Relaxed structures from a DFT study of anatase TiO2; (100) film at +1% biaxial strain

They can include metastable forms, forms that only their symmetry keeps from distorting, and reference structures, such as a clean host or a free molecule. Many lattices were held, and may come from another functional. Learned potentials proposed many of the starting structures, and made any amorphous part.

A crystal, started in the anatase structure (TiO2), relaxed in PBEsol while clamped as a (100) film:
{"group": "Imma", "cell": {"a": 3.737, "b": 3.807, "c": 9.648}, "sites": [["O", "4e", 0, 0.25, 0.3315], ["O", "4e", 0, 0.25, 0.9188], ["Ti", "4e", 0, 0.25, 0.123]]}

A crystal, started in the anatase structure (TiO2), relaxed in r2SCAN+rVV10 while clamped as a (100) film:
{"group": "Imma", "cell": {"a": 3.743, "b": 3.813, "c": 9.623}, "sites": [["O", "4e", 0, 0.25, 0.332], ["O", "4e", 0, 0.25, 0.9183], ["Ti", "4e", 0, 0.25, 0.1231]]}

A crystal, started in the anatase structure (TiO2), relaxed in LDA while clamped as a (100) film:
{"group": "Imma", "cell": {"a": 3.711, "b": 3.78, "c": 9.556}, "sites": [["O", "4e", 0, 0.25, 0.3318], ["O", "4e", 0, 0.25, 0.9182], ["Ti", "4e", 0, 0.25, 0.1231]]}
